Relaxed surfaces of BiNi2O4 (Fd-3m)

Miller indices refer to the conventional cell with roughly a = 8.8 Å. A slab's termination, or an adsorbate's site, needn't be the most stable one. Unless it was free, the lattice is the bulk crystal's, which may come from another functional.

A (311) slab (12 Bi, 24 Ni and 48 O atoms, net moment 35.8 μB), relaxed in RPBE:
84
Lattice="6.3057 0 0 0 20.9136 0 0 0 22.5262" pbc="T T F"
Ni 4.729 4.588 7.693
O 0.06 16.99 7.739
O 3.093 16.99 7.739
O 3.408 5.936 7.938
O 6.051 5.936 7.938
Bi 4.729 19.29 7.877
O 4.729 0.496 8.193
O 1.576 0.51 8.269
O 4.729 2.898 8.34
Bi 1.576 8.749 8.284
O 1.576 10.842 8.35
O 4.729 10.818 8.549
Ni 1.576 17.869 8.539
Ni 0.013 1.657 8.581
Ni 3.14 1.657 8.581
Bi 4.729 15.878 8.552
Bi 1.576 5.153 8.935
Ni 4.729 7.126 8.901
Ni 3.177 11.928 8.912
Ni 6.281 11.928 8.912
O 1.576 2.902 9.02
O 1.576 13.067 9.113
O 0.228 19.117 9.223
O 2.925 19.117 9.223
O 4.729 13.114 9.357
O 3.289 8.44 9.596
O 6.17 8.44 9.596
Ni 1.576 20.511 9.882
Ni 4.729 9.86 10.237
O 1.576 17.106 10.436
O 0.211 0.993 10.537
O 2.942 0.993 10.537
Bi 1.576 14.774 10.482
O 4.729 16.862 10.544
Bi 4.729 4.215 10.812
O 4.729 6.386 10.836
O 3.37 11.331 10.856
O 6.089 11.331 10.856
O 1.576 6.172 10.985
Ni 0.025 18.159 11.063
Ni 3.128 18.159 11.063
Ni 1.576 2.377 11.263
Ni 4.729 12.833 11.263
Ni 0.025 7.508 11.463
Ni 3.128 7.508 11.463
O 1.576 19.494 11.541
Bi 4.729 0.538 11.714
O 3.37 14.336 11.67
O 6.089 14.336 11.67
O 4.729 19.281 11.691
O 0.211 3.76 11.989
O 2.942 3.76 11.989
O 4.729 8.804 11.982
Bi 1.576 10.892 12.044
O 1.576 8.561 12.09
Ni 4.729 15.806 12.29
Ni 1.576 5.156 12.645
O 3.289 17.227 12.931
O 6.17 17.227 12.931
O 4.729 12.552 13.169
O 0.228 6.549 13.303
O 2.925 6.549 13.303
O 1.576 12.6 13.413
O 1.576 1.851 13.506
Ni 3.177 13.739 13.614
Ni 6.281 13.739 13.614
Ni 4.729 18.54 13.626
Bi 1.576 20.514 13.592
Ni 0.013 3.096 13.946
Ni 3.14 3.096 13.946
Ni 1.576 7.797 13.987
Bi 4.729 9.789 13.975
O 4.729 14.848 13.978
O 4.729 1.855 14.186
O 1.576 14.825 14.176
Bi 1.576 16.917 14.242
O 1.576 4.243 14.258
O 4.729 4.257 14.334
Bi 4.729 6.377 14.65
O 3.408 19.73 14.588
O 6.051 19.73 14.588
Ni 4.729 0.165 14.833
O 0.06 8.676 14.788
O 3.093 8.676 14.788

A (311) slab with N added as an adsorbate (12 Bi, 1 N, 24 Ni and 48 O atoms, net moment 31.7 μB), relaxed in RPBE with the first 49 atoms held:
85
Lattice="6.3057 0 0 0 20.9136 0 0 0 22.5262" pbc="T T F"
Ni 4.729 4.588 6.443
O 0.06 16.99 6.489
O 3.093 16.99 6.489
Bi 4.729 19.29 6.627
O 3.408 5.936 6.688
O 6.051 5.936 6.688
O 4.729 0.496 6.943
O 1.576 0.51 7.019
Bi 1.576 8.749 7.034
O 4.729 2.898 7.09
O 1.576 10.842 7.1
Ni 0.013 1.657 7.331
Ni 3.14 1.657 7.331
O 4.729 10.818 7.299
Bi 4.729 15.878 7.302
Ni 1.576 17.869 7.289
Bi 1.576 5.153 7.685
Ni 4.729 7.126 7.651
Ni 3.177 11.928 7.662
Ni 6.281 11.928 7.662
O 1.576 2.902 7.77
O 1.576 13.067 7.863
O 0.228 19.117 7.973
O 2.925 19.117 7.973
O 4.729 13.114 8.107
O 3.289 8.44 8.346
O 6.17 8.44 8.346
Ni 1.576 20.511 8.632
Ni 4.729 9.86 8.987
Bi 1.576 14.774 9.232
O 1.576 17.106 9.186
O 0.211 0.993 9.287
O 2.942 0.993 9.287
O 4.729 16.862 9.294
Bi 4.729 4.215 9.562
O 4.729 6.386 9.586
O 3.37 11.331 9.606
O 6.089 11.331 9.606
O 1.576 6.172 9.735
Ni 0.025 18.159 9.813
Ni 3.128 18.159 9.813
Ni 1.576 2.377 10.013
Ni 4.729 12.833 10.013
Ni 0.025 7.508 10.213
Ni 3.128 7.508 10.213
O 1.576 19.494 10.291
Bi 4.729 0.538 10.464
O 4.729 8.804 10.732
Bi 1.576 10.892 10.794
O 3.374 14.341 10.418
O 6.09 14.333 10.425
O 4.73 19.333 10.356
O 2.943 3.722 10.737
O 0.224 3.803 10.699
O 1.614 8.546 10.846
Ni 4.737 15.785 11.025
Ni 1.507 5.143 11.392
O 6.151 17.242 11.693
O 3.365 17.252 11.712
O 4.718 12.539 11.913
O 2.869 6.439 12.035
O 1.446 1.801 12.135
O 0.15 6.626 12.091
O 1.607 12.599 12.16
Bi 1.636 20.451 12.333
Ni 3.195 13.732 12.36
Ni 6.294 13.733 12.36
Ni 4.765 18.401 12.443
Ni 3.034 3.141 12.656
Ni 1.63 7.791 12.734
Bi 4.804 9.767 12.73
O 4.727 14.838 12.731
Ni 6.301 2.963 12.779
O 1.611 14.849 12.896
O 4.735 4.123 12.974
O 1.446 4.232 13.004
Bi 1.604 16.924 13.026
O 6.056 19.587 13.2
Bi 4.675 6.262 13.384
O 0.328 8.96 13.446
O 3.511 19.462 13.357
O 3.31 8.436 13.543
N 5.324 1.668 13.552
Ni 4.755 20.891 13.572
O 4.073 1.763 13.954

A (311) slab (12 Bi, 24 Ni and 48 O atoms, net moment 34.6 μB), relaxed in RPBE with the first 49 atoms held:
84
Lattice="6.3057 0 0 0 20.9136 0 0 0 22.5262" pbc="T T F"
Ni 4.729 4.588 6.443
O 0.06 16.99 6.489
O 3.093 16.99 6.489
Bi 4.729 19.29 6.627
O 3.408 5.936 6.688
O 6.051 5.936 6.688
O 4.729 0.496 6.943
O 1.576 0.51 7.019
Bi 1.576 8.749 7.034
O 4.729 2.898 7.09
O 1.576 10.842 7.1
Ni 0.013 1.657 7.331
Ni 3.14 1.657 7.331
O 4.729 10.818 7.299
Bi 4.729 15.878 7.302
Ni 1.576 17.869 7.289
Bi 1.576 5.153 7.685
Ni 4.729 7.126 7.651
Ni 3.177 11.928 7.662
Ni 6.281 11.928 7.662
O 1.576 2.902 7.77
O 1.576 13.067 7.863
O 0.228 19.117 7.973
O 2.925 19.117 7.973
O 4.729 13.114 8.107
O 3.289 8.44 8.346
O 6.17 8.44 8.346
Ni 1.576 20.511 8.632
Ni 4.729 9.86 8.987
Bi 1.576 14.774 9.232
O 1.576 17.106 9.186
O 0.211 0.993 9.287
O 2.942 0.993 9.287
O 4.729 16.862 9.294
Bi 4.729 4.215 9.562
O 4.729 6.386 9.586
O 3.37 11.331 9.606
O 6.089 11.331 9.606
O 1.576 6.172 9.735
Ni 0.025 18.159 9.813
Ni 3.128 18.159 9.813
Ni 1.576 2.377 10.013
Ni 4.729 12.833 10.013
Ni 0.025 7.508 10.213
Ni 3.128 7.508 10.213
O 1.576 19.494 10.291
Bi 4.729 0.538 10.464
O 4.729 8.804 10.732
Bi 1.576 10.892 10.794
O 3.372 14.339 10.425
O 6.087 14.343 10.42
O 4.725 19.279 10.396
O 2.963 3.74 10.713
O 0.225 3.784 10.772
O 1.587 8.553 10.83
Ni 4.721 15.793 11.031
Ni 1.568 5.14 11.401
O 3.295 17.257 11.703
O 6.089 17.252 11.721
O 4.743 12.544 11.916
O 2.851 6.488 12.032
O 0.14 6.612 12.109
O 1.718 1.785 12.156
O 1.562 12.607 12.155
Bi 1.548 20.462 12.333
Ni 3.17 13.74 12.361
Ni 6.27 13.739 12.361
Ni 4.698 18.451 12.427
Ni 3.132 3.041 12.687
Ni 6.28 3.082 12.686
Ni 1.584 7.81 12.727
Bi 4.774 9.8 12.713
O 4.731 14.841 12.735
O 4.651 1.828 12.855
O 1.551 14.855 12.899
O 1.621 4.176 12.999
Bi 1.546 16.934 13.03
O 4.609 4.222 13.133
O 3.443 19.685 13.181
Ni 4.914 0.103 13.353
Bi 4.627 6.349 13.418
O 5.951 19.444 13.389
O 3.238 8.506 13.528
O 0.27 8.959 13.454

A (311) slab with O added as an adsorbate (12 Bi, 24 Ni and 49 O atoms, net moment 33.3 μB), relaxed in RPBE with the first 49 atoms held:
85
Lattice="6.3057 0 0 0 20.9136 0 0 0 22.5262" pbc="T T F"
Ni 4.729 4.588 6.443
O 0.06 16.99 6.489
O 3.093 16.99 6.489
Bi 4.729 19.29 6.627
O 3.408 5.936 6.688
O 6.051 5.936 6.688
O 4.729 0.496 6.943
O 1.576 0.51 7.019
Bi 1.576 8.749 7.034
O 4.729 2.898 7.09
O 1.576 10.842 7.1
Ni 0.013 1.657 7.331
Ni 3.14 1.657 7.331
O 4.729 10.818 7.299
Bi 4.729 15.878 7.302
Ni 1.576 17.869 7.289
Bi 1.576 5.153 7.685
Ni 4.729 7.126 7.651
Ni 3.177 11.928 7.662
Ni 6.281 11.928 7.662
O 1.576 2.902 7.77
O 1.576 13.067 7.863
O 0.228 19.117 7.973
O 2.925 19.117 7.973
O 4.729 13.114 8.107
O 3.289 8.44 8.346
O 6.17 8.44 8.346
Ni 1.576 20.511 8.632
Ni 4.729 9.86 8.987
Bi 1.576 14.774 9.232
O 1.576 17.106 9.186
O 0.211 0.993 9.287
O 2.942 0.993 9.287
O 4.729 16.862 9.294
Bi 4.729 4.215 9.562
O 4.729 6.386 9.586
O 3.37 11.331 9.606
O 6.089 11.331 9.606
O 1.576 6.172 9.735
Ni 0.025 18.159 9.813
Ni 3.128 18.159 9.813
Ni 1.576 2.377 10.013
Ni 4.729 12.833 10.013
Ni 0.025 7.508 10.213
Ni 3.128 7.508 10.213
O 1.576 19.494 10.291
Bi 4.729 0.538 10.464
O 4.729 8.804 10.732
Bi 1.576 10.892 10.794
O 6.084 14.35 10.417
O 3.375 14.352 10.422
O 4.722 19.207 10.435
O 2.963 3.774 10.706
O 0.176 3.78 10.805
O 1.595 8.533 10.845
Ni 4.722 15.817 11.047
Ni 1.529 5.1 11.417
O 3.297 17.301 11.732
O 6.1 17.268 11.732
O 1.761 1.803 11.927
O 4.737 12.555 11.915
O 2.846 6.42 12.034
O 0.127 6.572 12.117
O 1.572 12.621 12.137
Ni 6.274 13.75 12.354
Ni 3.175 13.751 12.355
Ni 4.75 18.546 12.427
O 4.49 1.711 12.505
Bi 1.543 20.607 12.535
Ni 3.112 3.002 12.645
Ni 1.596 7.763 12.734
Bi 4.78 9.739 12.746
O 4.729 14.845 12.737
Ni 0.017 2.819 12.78
O 1.56 14.87 12.883
O 1.608 4.107 13.011
Bi 1.556 16.956 13.033
O 4.59 4.063 13.244
O 3.605 19.916 13.153
Bi 4.612 6.207 13.428
O 0.318 8.962 13.435
Ni 5.064 0.139 13.454
O 3.268 8.418 13.541
O 5.966 19.397 13.548
O 0.208 1.114 13.891

A (311) slab with CO added as an adsorbate (12 Bi, 1 C, 24 Ni and 49 O atoms, net moment 34 μB), relaxed in RPBE with the first 49 atoms held:
86
Lattice="6.3057 0 0 0 20.9136 0 0 0 22.5262" pbc="T T F"
Ni 4.729 4.588 6.443
O 0.06 16.99 6.489
O 3.093 16.99 6.489
Bi 4.729 19.29 6.627
O 3.408 5.936 6.688
O 6.051 5.936 6.688
O 4.729 0.496 6.943
O 1.576 0.51 7.019
Bi 1.576 8.749 7.034
O 4.729 2.898 7.09
O 1.576 10.842 7.1
Ni 0.013 1.657 7.331
Ni 3.14 1.657 7.331
O 4.729 10.818 7.299
Bi 4.729 15.878 7.302
Ni 1.576 17.869 7.289
Bi 1.576 5.153 7.685
Ni 4.729 7.126 7.651
Ni 3.177 11.928 7.662
Ni 6.281 11.928 7.662
O 1.576 2.902 7.77
O 1.576 13.067 7.863
O 0.228 19.117 7.973
O 2.925 19.117 7.973
O 4.729 13.114 8.107
O 3.289 8.44 8.346
O 6.17 8.44 8.346
Ni 1.576 20.511 8.632
Ni 4.729 9.86 8.987
Bi 1.576 14.774 9.232
O 1.576 17.106 9.186
O 0.211 0.993 9.287
O 2.942 0.993 9.287
O 4.729 16.862 9.294
Bi 4.729 4.215 9.562
O 4.729 6.386 9.586
O 3.37 11.331 9.606
O 6.089 11.331 9.606
O 1.576 6.172 9.735
Ni 0.025 18.159 9.813
Ni 3.128 18.159 9.813
Ni 1.576 2.377 10.013
Ni 4.729 12.833 10.013
Ni 0.025 7.508 10.213
Ni 3.128 7.508 10.213
O 1.576 19.494 10.291
Bi 4.729 0.538 10.464
O 4.729 8.804 10.732
Bi 1.576 10.892 10.794
O 6.086 14.339 10.417
O 3.377 14.354 10.426
O 4.742 19.227 10.417
O 2.957 3.75 10.701
O 0.217 3.808 10.762
O 1.597 8.545 10.835
Ni 4.724 15.802 11.038
Ni 1.558 5.133 11.403
O 6.097 17.23 11.707
O 3.294 17.303 11.732
O 4.737 12.549 11.917
O 2.85 6.457 12.032
O 1.637 1.812 12.096
O 0.127 6.608 12.12
O 1.571 12.614 12.146
Bi 1.612 20.49 12.337
Ni 3.173 13.746 12.359
Ni 6.275 13.743 12.358
Ni 4.768 18.534 12.368
O 4.622 1.77 12.538
Ni 3.115 3.016 12.646
Ni 6.251 3.034 12.645
Ni 1.598 7.801 12.728
Bi 4.785 9.78 12.721
O 4.732 14.844 12.734
O 1.557 14.859 12.893
O 1.608 4.153 12.995
Bi 1.545 16.945 13.033
O 3.628 19.906 13.018
O 4.598 4.143 13.167
O 6.082 19.446 13.317
Bi 4.619 6.288 13.427
O 0.325 9.008 13.419
O 3.278 8.451 13.534
Ni 5.02 0.231 13.782
C 5.68 0.946 15.267
O 6.042 1.352 16.291

A (311) slab with H added as an adsorbate (12 Bi, 1 H, 24 Ni and 48 O atoms, net moment 36.8 μB), relaxed in RPBE with the first 49 atoms held:
85
Lattice="6.3057 0 0 0 20.9136 0 0 0 22.5262" pbc="T T F"
Ni 4.729 4.588 6.443
O 0.06 16.99 6.489
O 3.093 16.99 6.489
Bi 4.729 19.29 6.627
O 3.408 5.936 6.688
O 6.051 5.936 6.688
O 4.729 0.496 6.943
O 1.576 0.51 7.019
Bi 1.576 8.749 7.034
O 4.729 2.898 7.09
O 1.576 10.842 7.1
Ni 0.013 1.657 7.331
Ni 3.14 1.657 7.331
O 4.729 10.818 7.299
Bi 4.729 15.878 7.302
Ni 1.576 17.869 7.289
Bi 1.576 5.153 7.685
Ni 4.729 7.126 7.651
Ni 3.177 11.928 7.662
Ni 6.281 11.928 7.662
O 1.576 2.902 7.77
O 1.576 13.067 7.863
O 0.228 19.117 7.973
O 2.925 19.117 7.973
O 4.729 13.114 8.107
O 3.289 8.44 8.346
O 6.17 8.44 8.346
Ni 1.576 20.511 8.632
Ni 4.729 9.86 8.987
Bi 1.576 14.774 9.232
O 1.576 17.106 9.186
O 0.211 0.993 9.287
O 2.942 0.993 9.287
O 4.729 16.862 9.294
Bi 4.729 4.215 9.562
O 4.729 6.386 9.586
O 3.37 11.331 9.606
O 6.089 11.331 9.606
O 1.576 6.172 9.735
Ni 0.025 18.159 9.813
Ni 3.128 18.159 9.813
Ni 1.576 2.377 10.013
Ni 4.729 12.833 10.013
Ni 0.025 7.508 10.213
Ni 3.128 7.508 10.213
O 1.576 19.494 10.291
Bi 4.729 0.538 10.464
O 4.729 8.804 10.732
Bi 1.576 10.892 10.794
O 3.377 14.329 10.442
O 6.107 14.329 10.422
O 4.73 19.273 10.444
O 0.178 3.732 10.725
O 2.92 3.79 10.77
O 1.58 8.569 10.843
Ni 4.738 15.797 11.037
Ni 1.569 5.16 11.414
O 3.281 17.226 11.684
O 6.164 17.203 11.656
O 4.803 12.52 11.944
O 0.219 6.499 12.016
O 3.027 6.605 12.102
O 1.46 1.836 12.218
O 1.565 12.567 12.217
Bi 1.71 20.514 12.332
Ni 3.178 13.735 12.379
Ni 6.297 13.732 12.374
Ni 4.765 18.521 12.375
Bi 4.749 9.953 12.603
Ni 0.016 3.054 12.703
Ni 3.136 3.077 12.688
Ni 1.49 7.878 12.73
O 4.769 14.852 12.72
O 4.802 1.81 12.889
O 1.554 14.827 12.935
O 1.508 4.216 13.024
Bi 1.564 16.92 12.988
O 4.787 4.195 13.155
O 6.192 19.767 13.232
Bi 4.784 6.286 13.365
O 6.254 8.828 13.49
O 3.535 19.626 13.461
Ni 4.762 0.126 13.569
O 2.896 8.959 13.676
H 2.436 9.622 14.222

A (311) slab (12 Bi, 24 Ni and 48 O atoms, net moment 35.8 μB), relaxed in RPBE with the first 49 atoms held:
84
Lattice="6.3057 0 0 0 20.9136 0 0 0 22.5262" pbc="T T F"
Ni 4.729 4.588 6.443
O 0.06 16.99 6.489
O 3.093 16.99 6.489
Bi 4.729 19.29 6.627
O 3.408 5.936 6.688
O 6.051 5.936 6.688
O 4.729 0.496 6.943
O 1.576 0.51 7.019
Bi 1.576 8.749 7.034
O 4.729 2.898 7.09
O 1.576 10.842 7.1
Ni 0.013 1.657 7.331
Ni 3.14 1.657 7.331
O 4.729 10.818 7.299
Bi 4.729 15.878 7.302
Ni 1.576 17.869 7.289
Bi 1.576 5.153 7.685
Ni 4.729 7.126 7.651
Ni 3.177 11.928 7.662
Ni 6.281 11.928 7.662
O 1.576 2.902 7.77
O 1.576 13.067 7.863
O 0.228 19.117 7.973
O 2.925 19.117 7.973
O 4.729 13.114 8.107
O 3.289 8.44 8.346
O 6.17 8.44 8.346
Ni 1.576 20.511 8.632
Ni 4.729 9.86 8.987
Bi 1.576 14.774 9.232
O 1.576 17.106 9.186
O 0.211 0.993 9.287
O 2.942 0.993 9.287
O 4.729 16.862 9.294
Bi 4.729 4.215 9.562
O 4.729 6.386 9.586
O 3.37 11.331 9.606
O 6.089 11.331 9.606
O 1.576 6.172 9.735
Ni 0.025 18.159 9.813
Ni 3.128 18.159 9.813
Ni 1.576 2.377 10.013
Ni 4.729 12.833 10.013
Ni 0.025 7.508 10.213
Ni 3.128 7.508 10.213
O 1.576 19.494 10.291
Bi 4.729 0.538 10.464
O 4.729 8.804 10.732
Bi 1.576 10.892 10.794
O 3.375 14.342 10.422
O 6.092 14.33 10.418
O 4.733 19.277 10.437
O 0.198 3.751 10.717
O 2.932 3.775 10.765
O 1.573 8.56 10.839
Ni 4.731 15.805 11.036
Ni 1.575 5.15 11.398
O 3.288 17.238 11.685
O 6.173 17.209 11.665
O 4.73 12.55 11.917
O 0.273 6.519 12.034
O 2.976 6.58 12.083
O 1.456 1.843 12.221
O 1.574 12.6 12.161
Bi 1.726 20.531 12.327
Ni 3.177 13.74 12.362
Ni 6.282 13.74 12.362
Ni 4.778 18.535 12.374
Ni 0.019 3.076 12.698
Ni 3.161 3.104 12.688
Ni 1.581 7.798 12.735
Bi 4.705 9.791 12.723
O 4.734 14.851 12.723
O 4.809 1.846 12.929
O 1.578 14.828 12.923
O 1.523 4.227 13.009
Bi 1.577 16.922 12.991
O 4.816 4.254 13.09
O 6.21 19.793 13.215
Bi 4.796 6.37 13.408
O 6.287 8.574 13.534
O 2.99 8.81 13.516
O 3.562 19.644 13.465
Ni 4.777 0.146 13.57

A (311) slab with OH added as an adsorbate (12 Bi, 1 H, 24 Ni and 49 O atoms, net moment 33 μB), relaxed in RPBE with the first 49 atoms held:
86
Lattice="6.3057 0 0 0 20.9136 0 0 0 22.5262" pbc="T T F"
Ni 4.729 4.588 6.443
O 0.06 16.99 6.489
O 3.093 16.99 6.489
Bi 4.729 19.29 6.627
O 3.408 5.936 6.688
O 6.051 5.936 6.688
O 4.729 0.496 6.943
O 1.576 0.51 7.019
Bi 1.576 8.749 7.034
O 4.729 2.898 7.09
O 1.576 10.842 7.1
Ni 0.013 1.657 7.331
Ni 3.14 1.657 7.331
O 4.729 10.818 7.299
Bi 4.729 15.878 7.302
Ni 1.576 17.869 7.289
Bi 1.576 5.153 7.685
Ni 4.729 7.126 7.651
Ni 3.177 11.928 7.662
Ni 6.281 11.928 7.662
O 1.576 2.902 7.77
O 1.576 13.067 7.863
O 0.228 19.117 7.973
O 2.925 19.117 7.973
O 4.729 13.114 8.107
O 3.289 8.44 8.346
O 6.17 8.44 8.346
Ni 1.576 20.511 8.632
Ni 4.729 9.86 8.987
Bi 1.576 14.774 9.232
O 1.576 17.106 9.186
O 0.211 0.993 9.287
O 2.942 0.993 9.287
O 4.729 16.862 9.294
Bi 4.729 4.215 9.562
O 4.729 6.386 9.586
O 3.37 11.331 9.606
O 6.089 11.331 9.606
O 1.576 6.172 9.735
Ni 0.025 18.159 9.813
Ni 3.128 18.159 9.813
Ni 1.576 2.377 10.013
Ni 4.729 12.833 10.013
Ni 0.025 7.508 10.213
Ni 3.128 7.508 10.213
O 1.576 19.494 10.291
Bi 4.729 0.538 10.464
O 4.729 8.804 10.732
Bi 1.576 10.892 10.794
O 3.372 14.349 10.423
O 6.085 14.351 10.423
O 4.731 19.213 10.419
O 2.959 3.755 10.711
O 0.177 3.799 10.807
O 1.597 8.538 10.838
Ni 4.721 15.817 11.05
Ni 1.538 5.116 11.413
O 3.298 17.298 11.719
O 6.124 17.283 11.744
O 4.729 12.552 11.915
O 1.703 1.764 11.969
O 2.843 6.437 12.034
O 0.125 6.594 12.122
O 1.577 12.619 12.14
Ni 3.178 13.747 12.357
Ni 6.274 13.748 12.357
Ni 4.767 18.571 12.399
Bi 1.545 20.54 12.396
O 4.552 1.748 12.54
Ni 6.281 2.944 12.739
Ni 3.103 2.999 12.654
Ni 1.597 7.787 12.729
Bi 4.784 9.763 12.729
O 4.723 14.841 12.745
O 1.57 14.862 12.895
O 1.602 4.12 13.002
Bi 1.576 16.946 13.034
O 3.605 19.995 12.99
O 4.562 4.103 13.242
Bi 4.606 6.251 13.426
O 0.332 9.003 13.417
Ni 5.051 0.163 13.467
O 3.276 8.435 13.539
O 5.903 19.418 13.613
O 0.2 1.183 14.161
H 0.153 1.153 15.133

A (311) slab with C added as an adsorbate (12 Bi, 1 C, 24 Ni and 48 O atoms, net moment 31.9 μB), relaxed in RPBE with the first 49 atoms held:
85
Lattice="6.3057 0 0 0 20.9136 0 0 0 22.5262" pbc="T T F"
Ni 4.729 4.588 6.443
O 0.06 16.99 6.489
O 3.093 16.99 6.489
Bi 4.729 19.29 6.627
O 3.408 5.936 6.688
O 6.051 5.936 6.688
O 4.729 0.496 6.943
O 1.576 0.51 7.019
Bi 1.576 8.749 7.034
O 4.729 2.898 7.09
O 1.576 10.842 7.1
Ni 0.013 1.657 7.331
Ni 3.14 1.657 7.331
O 4.729 10.818 7.299
Bi 4.729 15.878 7.302
Ni 1.576 17.869 7.289
Bi 1.576 5.153 7.685
Ni 4.729 7.126 7.651
Ni 3.177 11.928 7.662
Ni 6.281 11.928 7.662
O 1.576 2.902 7.77
O 1.576 13.067 7.863
O 0.228 19.117 7.973
O 2.925 19.117 7.973
O 4.729 13.114 8.107
O 3.289 8.44 8.346
O 6.17 8.44 8.346
Ni 1.576 20.511 8.632
Ni 4.729 9.86 8.987
Bi 1.576 14.774 9.232
O 1.576 17.106 9.186
O 0.211 0.993 9.287
O 2.942 0.993 9.287
O 4.729 16.862 9.294
Bi 4.729 4.215 9.562
O 4.729 6.386 9.586
O 3.37 11.331 9.606
O 6.089 11.331 9.606
O 1.576 6.172 9.735
Ni 0.025 18.159 9.813
Ni 3.128 18.159 9.813
Ni 1.576 2.377 10.013
Ni 4.729 12.833 10.013
Ni 0.025 7.508 10.213
Ni 3.128 7.508 10.213
O 1.576 19.494 10.291
Bi 4.729 0.538 10.464
O 4.729 8.804 10.732
Bi 1.576 10.892 10.794
O 4.729 19.287 10.294
O 3.377 14.352 10.412
O 6.082 14.352 10.412
O 0.202 3.744 10.747
O 2.951 3.744 10.747
O 1.576 8.548 10.864
Ni 4.729 15.847 11.042
Ni 1.576 5.109 11.395
O 3.306 17.3 11.677
O 6.152 17.3 11.677
O 4.729 12.568 11.916
O 1.576 1.695 12.106
O 0.225 6.491 12.052
O 2.928 6.491 12.052
O 1.576 12.617 12.144
Ni 4.729 18.626 12.272
Ni 3.178 13.759 12.351
Ni 6.281 13.759 12.351
Bi 1.576 20.464 12.353
O 4.729 1.757 12.749
Ni 3.168 3.011 12.675
Ni 6.29 3.011 12.675
Ni 1.576 7.738 12.744
O 4.729 14.876 12.702
Bi 4.729 9.74 12.753
O 1.576 14.848 12.897
O 1.576 4.117 12.98
Bi 1.576 16.943 13.067
O 4.729 4.149 13.158
Ni 4.729 20.896 13.185
Bi 4.729 6.307 13.405
O 0.041 8.598 13.549
O 3.112 8.598 13.549
C 4.729 18.327 14.191
O 3.579 18.24 14.675
O 5.88 18.24 14.675

A (311) slab with C added as an adsorbate (12 Bi, 1 C, 24 Ni and 48 O atoms, net moment 31.9 μB), relaxed in RPBE with the first 49 atoms held:
85
Lattice="6.3057 0 0 0 20.9136 0 0 0 22.5262" pbc="T T F"
Ni 4.729 4.588 6.443
O 0.06 16.99 6.489
O 3.093 16.99 6.489
Bi 4.729 19.29 6.627
O 3.408 5.936 6.688
O 6.051 5.936 6.688
O 4.729 0.496 6.943
O 1.576 0.51 7.019
Bi 1.576 8.749 7.034
O 4.729 2.898 7.09
O 1.576 10.842 7.1
Ni 0.013 1.657 7.331
Ni 3.14 1.657 7.331
O 4.729 10.818 7.299
Bi 4.729 15.878 7.302
Ni 1.576 17.869 7.289
Bi 1.576 5.153 7.685
Ni 4.729 7.126 7.651
Ni 3.177 11.928 7.662
Ni 6.281 11.928 7.662
O 1.576 2.902 7.77
O 1.576 13.067 7.863
O 0.228 19.117 7.973
O 2.925 19.117 7.973
O 4.729 13.114 8.107
O 3.289 8.44 8.346
O 6.17 8.44 8.346
Ni 1.576 20.511 8.632
Ni 4.729 9.86 8.987
Bi 1.576 14.774 9.232
O 1.576 17.106 9.186
O 0.211 0.993 9.287
O 2.942 0.993 9.287
O 4.729 16.862 9.294
Bi 4.729 4.215 9.562
O 4.729 6.386 9.586
O 3.37 11.331 9.606
O 6.089 11.331 9.606
O 1.576 6.172 9.735
Ni 0.025 18.159 9.813
Ni 3.128 18.159 9.813
Ni 1.576 2.377 10.013
Ni 4.729 12.833 10.013
Ni 0.025 7.508 10.213
Ni 3.128 7.508 10.213
O 1.576 19.494 10.291
Bi 4.729 0.538 10.464
O 4.729 8.804 10.732
Bi 1.576 10.892 10.794
O 3.372 14.328 10.415
O 6.089 14.329 10.423
O 4.729 19.297 10.413
O 0.27 3.841 10.528
O 2.926 3.761 10.779
O 1.579 8.546 10.861
Ni 4.735 15.771 11.016
Ni 1.533 5.125 11.368
O 3.348 17.202 11.669
O 6.15 17.223 11.675
O 4.717 12.54 11.914
O 0.241 6.495 12.005
O 2.953 6.504 12.06
O 1.456 1.805 12.16
O 1.593 12.588 12.171
Ni 3.188 13.726 12.362
Ni 6.289 13.728 12.363
Ni 4.727 18.396 12.376
Bi 1.597 20.448 12.362
Ni 3.052 3.159 12.692
Ni 1.57 7.743 12.744
O 4.725 14.837 12.724
Bi 4.706 9.724 12.767
Ni 0.033 2.936 12.893
O 1.604 14.839 12.897
O 4.807 4.107 13.036
O 1.448 4.232 12.99
Bi 1.601 16.925 13.013
O 6.005 19.541 13.182
O 3.409 19.36 13.316
Bi 4.784 6.258 13.374
C 5.228 1.657 13.554
O 6.265 8.497 13.571
O 3.031 8.685 13.55
Ni 4.716 20.839 13.562
O 4.066 1.725 14.063
